Relaxed structures: MgY2HfO6

Films of MgY2HfO6 with (010) faces were cut to different thicknesses. Each has the bulk's composition, and bare surfaces. Indices refer to the conventional cell of the ordered crystal (P21/c). The in-plane lattice was held at the bulk's, and all atoms relaxed.

MgY2HfO6 (P21/c), relaxed in r2SCAN+D3(BJ):
{"group": "P2_1/c", "cell": {"a": 5.382, "b": 5.666, "c": 9.447, "beta": 123.77}, "sites": [["Hf", "2d", 0.5, 0, 0.5], ["Mg", "2a", 0, 0, 0], ["O", "4e", 0.1287, 0.6937, 0.9375], ["O", "4e", 0.2389, 0.1976, 0.9305], ["O", "4e", 0.3792, 0.554, 0.7517], ["Y", "4e", 0.2259, 0.5635, 0.2469]]}

The (010) surface of MgY2HfO6 (P21/c), 5.7 Å film, relaxed in HSE06:
20
Lattice="5.3924 0 0 -0.1511 7.9218 0 0 0 18.0783" pbc="T T F"
O 1.486 3.987 6.505
O 1.85 0.198 7.009
Y 2.332 6.028 7.257
O 4.765 1.947 7.35
Y 2.631 2.151 7.592
Hf 0.019 3.847 7.814
Mg 0.124 0.141 7.989
O 3.492 4.347 8.201
O 0.495 5.854 8.261
O 3.696 7.147 8.761
O 1.075 3.186 9.318
O 3.267 1.893 9.817
O 0.871 0.386 9.878
Mg 2.745 4.102 10.09
Hf 2.64 7.808 10.264
Y 5.251 6.112 10.486
O 1.993 5.908 10.728
Y 5.104 2.067 10.821
O 4.471 4.159 11.07
O 4.258 0.026 11.574

The (010) surface of MgY2HfO6 (P21/c), 5.7 Å film, relaxed in PBEsol:
20
Lattice="5.3743 0 0 -0.1505 7.8787 0 0 0 18.0783" pbc="T T F"
O 1.48 3.965 6.514
O 1.851 0.2 6.999
Y 2.323 5.988 7.242
O 4.746 1.938 7.335
Y 2.617 2.147 7.59
Hf 0.016 3.823 7.834
Mg 0.122 0.14 7.981
O 3.476 4.334 8.209
O 0.504 5.829 8.278
O 3.685 7.09 8.751
O 1.073 3.15 9.328
O 3.266 1.89 9.801
O 0.864 0.395 9.87
Mg 2.734 4.079 10.098
Hf 2.628 7.762 10.245
Y 5.229 6.086 10.488
O 1.983 5.878 10.744
Y 5.085 2.049 10.837
O 4.463 4.139 11.08
O 4.243 0.026 11.564

The (010) surface of MgY2HfO6 (P21/c), 5.7 Å film, relaxed in r2SCAN:
20
Lattice="5.3962 0.003 0 -0.1467 7.9023 0 0 0 18.0783" pbc="T T F"
O 1.508 3.959 6.509
O 1.849 0.199 6.97
Y 2.346 6.013 7.241
O 4.771 1.94 7.359
Y 2.628 2.136 7.605
Hf 0.019 3.837 7.807
Mg 0.127 0.122 7.965
O 3.504 4.348 8.234
O 0.482 5.861 8.225
O 3.688 7.159 8.752
O 1.064 3.206 9.326
O 0.88 0.395 9.844
O 3.254 1.911 9.854
Mg 2.752 4.075 10.113
Hf 2.644 7.79 10.271
Y 5.252 6.088 10.473
O 2 5.889 10.72
Y 5.118 2.063 10.837
O 4.474 4.152 11.108
O 4.28 0.009 11.569

The (010) surface of MgY2HfO6 (P21/c), 5.7 Å film, relaxed in r2SCAN+D3(BJ):
20
Lattice="5.3802 0.0042 0 -0.1445 7.8604 0 0 0 18.0783" pbc="T T F"
O 1.52 3.931 6.51
O 1.841 0.198 6.943
Y 2.348 5.983 7.231
O 4.755 1.925 7.354
Y 2.618 2.115 7.614
Hf 0.019 3.817 7.798
Mg 0.128 0.112 7.954
O 0.476 5.841 8.205
O 3.498 4.33 8.253
O 3.667 7.136 8.75
O 1.049 3.203 9.329
O 0.88 0.398 9.825
O 3.238 1.913 9.873
Mg 2.745 4.045 10.124
Hf 2.637 7.749 10.28
Y 5.235 6.047 10.465
O 1.993 5.853 10.724
Y 5.11 2.055 10.847
O 4.459 4.13 11.136
O 4.283 0.003 11.569

The (010) surface of MgY2HfO6 (P21/c), 8.5 Å film, relaxed in HSE06:
30
Lattice="5.3924 0 0 -0.1511 7.9218 0 0 0 20.9061" pbc="T T F"
O 1.956 0.137 6.776
O 1.822 3.807 6.792
O 4.752 1.973 7.278
Y 2.462 6.029 7.4
Mg 0.139 0.107 7.651
Hf 0.054 3.805 7.733
Y 2.656 1.885 7.801
O 0.365 5.921 7.788
O 3.739 4.521 8.703
O 3.636 7.405 8.742
O 1.009 0.465 9.405
O 0.954 3.382 9.394
Y 5.117 6.02 10.015
O 3.357 1.96 10.191
Hf 2.696 0 10.453
Mg 2.621 3.961 10.453
O 1.885 5.962 10.715
Y 0.124 1.902 10.891
O 4.288 4.54 11.512
O 4.232 7.457 11.501
O 1.606 0.517 12.164
O 1.502 3.401 12.203
O 4.877 2.001 13.118
Y 2.585 6.037 13.105
Hf 5.187 4.117 13.173
Mg 5.102 7.815 13.255
Y 2.78 1.893 13.506
O 0.489 5.949 13.629
O 3.419 4.115 14.115
O 3.286 7.784 14.13

The (010) surface of MgY2HfO6 (P21/c), 8.5 Å film, relaxed in PBEsol:
30
Lattice="5.3743 0 0 -0.1505 7.8787 0 0 0 20.9061" pbc="T T F"
O 1.96 0.141 6.78
O 1.825 3.794 6.807
O 4.726 1.963 7.267
Y 2.453 5.994 7.405
Mg 0.129 0.107 7.634
Hf 0.049 3.784 7.737
Y 2.642 1.881 7.827
O 0.35 5.896 7.779
O 3.724 4.501 8.719
O 3.622 7.374 8.745
O 0.999 0.455 9.402
O 0.949 3.351 9.394
Y 5.104 5.998 10.01
O 3.345 1.958 10.197
Hf 2.687 0 10.453
Mg 2.612 3.939 10.453
O 1.879 5.921 10.709
Y 0.12 1.881 10.897
O 4.275 4.528 11.512
O 4.225 7.424 11.504
O 1.602 0.505 12.161
O 1.5 3.378 12.187
O 4.874 1.982 13.127
Y 2.582 5.998 13.079
Hf 5.175 4.095 13.169
Mg 5.095 7.772 13.272
Y 2.771 1.885 13.501
O 0.498 5.916 13.639
O 3.399 4.085 14.099
O 3.264 7.737 14.126

The (010) surface of MgY2HfO6 (P21/c), 8.5 Å film, relaxed in r2SCAN:
30
Lattice="5.3962 0.003 0 -0.1467 7.9023 0 0 0 20.9061" pbc="T T F"
O 1.954 0.144 6.766
O 1.824 3.802 6.783
O 4.76 1.968 7.273
Y 2.468 6.015 7.386
Mg 0.134 0.105 7.64
Hf 0.052 3.797 7.724
Y 2.657 1.887 7.81
O 0.355 5.915 7.771
O 3.738 4.503 8.705
O 3.64 7.402 8.739
O 1.008 0.46 9.4
O 0.954 3.385 9.389
Y 5.129 6.007 10.012
O 3.351 1.966 10.202
Hf 2.698 0.002 10.453
Mg 2.625 3.953 10.453
O 1.899 5.94 10.704
Y 0.12 1.899 10.894
O 4.296 4.521 11.517
O 4.242 7.446 11.507
O 1.61 0.503 12.167
O 1.511 3.402 12.201
O 4.895 1.991 13.135
Y 2.592 6.019 13.097
Hf 5.197 4.108 13.182
Mg 5.115 7.8 13.267
Y 2.782 1.89 13.52
O 0.49 5.938 13.633
O 3.426 4.103 14.123
O 3.295 7.761 14.14

The (010) surface of MgY2HfO6 (P21/c), 8.5 Å film, relaxed in r2SCAN+D3(BJ):
30
Lattice="5.3802 0.0042 0 -0.1445 7.8604 0 0 0 20.9061" pbc="T T F"
O 1.949 0.146 6.763
O 1.824 3.784 6.78
O 4.745 1.955 7.266
Y 2.465 5.985 7.382
Mg 0.132 0.104 7.638
Hf 0.051 3.778 7.719
Y 2.649 1.879 7.818
O 0.346 5.888 7.762
O 3.725 4.475 8.709
O 3.629 7.369 8.74
O 1.002 0.458 9.398
O 0.95 3.373 9.387
Y 5.117 5.971 10.011
O 3.34 1.962 10.205
Hf 2.69 0.002 10.453
Mg 2.618 3.932 10.453
O 1.895 5.903 10.701
Y 0.118 1.893 10.895
O 4.286 4.491 11.519
O 4.234 7.407 11.508
O 1.606 0.496 12.167
O 1.511 3.39 12.198
O 4.889 1.976 13.144
Y 2.587 5.986 13.088
Hf 5.185 4.086 13.188
Mg 5.104 7.761 13.269
Y 2.771 1.88 13.524
O 0.491 5.91 13.64
O 3.412 4.08 14.126
O 3.287 7.718 14.144

The (010) surface of MgY2HfO6 (P21/c), 11.3 Å film, relaxed in HSE06:
40
Lattice="5.3924 0 0 -0.1511 7.9218 0 0 0 23.734" pbc="T T F"
O 1.92 0.138 6.798
O 1.796 3.825 6.786
O 4.736 1.979 7.249
Y 2.428 6.037 7.431
Mg 0.107 0.109 7.684
Hf 0.03 3.812 7.732
Y 2.641 1.904 7.755
O 0.332 5.922 7.812
O 3.71 4.517 8.698
O 3.612 7.402 8.766
O 0.917 3.367 9.393
O 0.939 0.459 9.457
O 3.345 1.963 10.073
Y 5.07 6.015 10.051
Mg 2.631 3.92 10.384
Hf 2.665 0.054 10.456
O 1.863 5.974 10.654
Y 0.037 1.918 10.898
O 4.234 4.544 11.561
O 4.159 7.435 11.582
O 1.613 0.583 12.172
O 1.538 3.474 12.152
Y 2.658 5.879 12.836
O 4.635 2.014 13.08
Hf 5.286 4.015 13.278
Mg -0.141 7.881 13.35
Y 2.45 2.055 13.683
O 0.573 5.923 13.661
O 3.56 4.42 14.276
O 3.538 7.328 14.341
O 1.09 0.556 15.036
O 0.991 3.442 14.968
O 3.104 1.961 15.922
Y 5.261 5.865 15.978
Hf 2.651 7.773 16.002
Mg 2.728 4.07 16.05
Y 5.2 2.076 16.303
O 1.964 5.94 16.485
O 4.54 4.099 16.936
O 4.417 7.786 16.948

The (010) surface of MgY2HfO6 (P21/c), 11.3 Å film, relaxed in PBEsol:
40
Lattice="5.3743 0 0 -0.1505 7.8787 0 0 0 23.734" pbc="T T F"
O 1.923 0.141 6.802
O 1.8 3.811 6.8
O 4.713 1.967 7.241
Y 2.422 6 7.434
Mg 0.099 0.107 7.672
Hf 0.027 3.789 7.737
Y 2.628 1.899 7.781
O 0.322 5.897 7.808
O 3.698 4.497 8.709
O 3.598 7.367 8.77
O 0.914 3.338 9.396
O 0.929 0.453 9.46
Y 5.056 5.986 10.048
O 3.338 1.957 10.076
Mg 2.622 3.902 10.387
Hf 2.656 0.052 10.456
O 1.859 5.93 10.647
Y 0.035 1.905 10.906
O 4.225 4.516 11.559
O 4.151 7.395 11.584
O 1.613 0.577 12.175
O 1.539 3.456 12.15
Y 2.647 5.844 12.828
O 4.621 1.99 13.087
Hf 5.268 3.991 13.278
Mg -0.14 7.842 13.347
Y 2.444 2.046 13.686
O 0.575 5.896 13.658
O 3.54 4.392 14.274
O 3.526 7.278 14.338
O 1.086 0.557 15.025
O 0.986 3.428 14.964
O 3.084 1.957 15.926
Y 5.24 5.838 15.953
Hf 2.639 7.729 15.997
Mg 2.711 4.047 16.062
Y 5.184 2.061 16.3
O 1.951 5.906 16.493
O 4.535 4.08 16.932
O 4.411 7.75 16.933

The (010) surface of MgY2HfO6 (P21/c), 11.3 Å film, relaxed in r2SCAN:
40
Lattice="5.3962 0.003 0 -0.1467 7.9023 0 0 0 23.734" pbc="T T F"
O 1.918 0.143 6.782
O 1.797 3.818 6.772
O 4.744 1.972 7.245
Y 2.436 6.021 7.41
Mg 0.104 0.105 7.67
Hf 0.029 3.802 7.72
Y 2.641 1.903 7.76
O 0.325 5.915 7.794
O 3.71 4.499 8.692
O 3.617 7.398 8.757
O 0.943 0.459 9.447
O 0.918 3.373 9.386
Y 5.084 5.996 10.045
O 3.342 1.967 10.082
Mg 2.634 3.916 10.383
Hf 2.67 0.054 10.45
O 1.88 5.95 10.64
Y 0.034 1.918 10.898
O 4.246 4.518 11.558
O 4.174 7.423 11.58
O 1.621 0.565 12.176
O 1.549 3.471 12.154
Y 2.659 5.871 12.836
O 4.652 2 13.094
Hf 5.294 4.007 13.284
Mg -0.138 7.866 13.351
Y 2.459 2.044 13.689
O 0.57 5.916 13.652
O 3.568 4.412 14.287
O 3.543 7.325 14.348
O 1.086 0.546 15.042
O 0.992 3.445 14.977
O 3.097 1.965 15.94
Y 5.266 5.856 15.974
Hf 2.654 7.755 16.014
Mg 2.728 4.058 16.064
Y 5.207 2.071 16.324
O 1.973 5.921 16.489
O 4.543 4.095 16.952
O 4.422 7.77 16.962

The (010) surface of MgY2HfO6 (P21/c), 11.3 Å film, relaxed in r2SCAN+D3(BJ):
40
Lattice="5.3802 0.0042 0 -0.1445 7.8604 0 0 0 23.734" pbc="T T F"
O 1.913 0.145 6.78
O 1.796 3.799 6.77
O 4.73 1.957 7.242
Y 2.433 5.99 7.407
Mg 0.102 0.103 7.669
Hf 0.027 3.783 7.717
Y 2.633 1.894 7.772
O 0.319 5.888 7.787
O 3.697 4.472 8.695
O 3.606 7.364 8.759
O 0.939 0.457 9.447
O 0.914 3.362 9.386
Y 5.074 5.961 10.045
O 3.331 1.962 10.088
Mg 2.626 3.899 10.386
Hf 2.663 0.053 10.452
O 1.879 5.911 10.64
Y 0.034 1.912 10.9
O 4.238 4.486 11.555
O 4.168 7.384 11.58
O 1.62 0.554 12.179
O 1.55 3.452 12.154
Y 2.652 5.844 12.834
O 4.641 1.983 13.094
Hf 5.28 3.985 13.282
Mg -0.137 7.827 13.347
O 0.569 5.89 13.646
Y 2.456 2.029 13.689
O 3.557 4.389 14.287
O 3.532 7.294 14.348
O 1.079 0.539 15.039
O 0.989 3.432 14.975
O 3.081 1.96 15.947
Y 5.25 5.827 15.962
Hf 2.645 7.715 16.017
Mg 2.719 4.035 16.065
Y 5.196 2.061 16.327
O 1.967 5.886 16.492
O 4.531 4.077 16.954
O 4.414 7.731 16.964
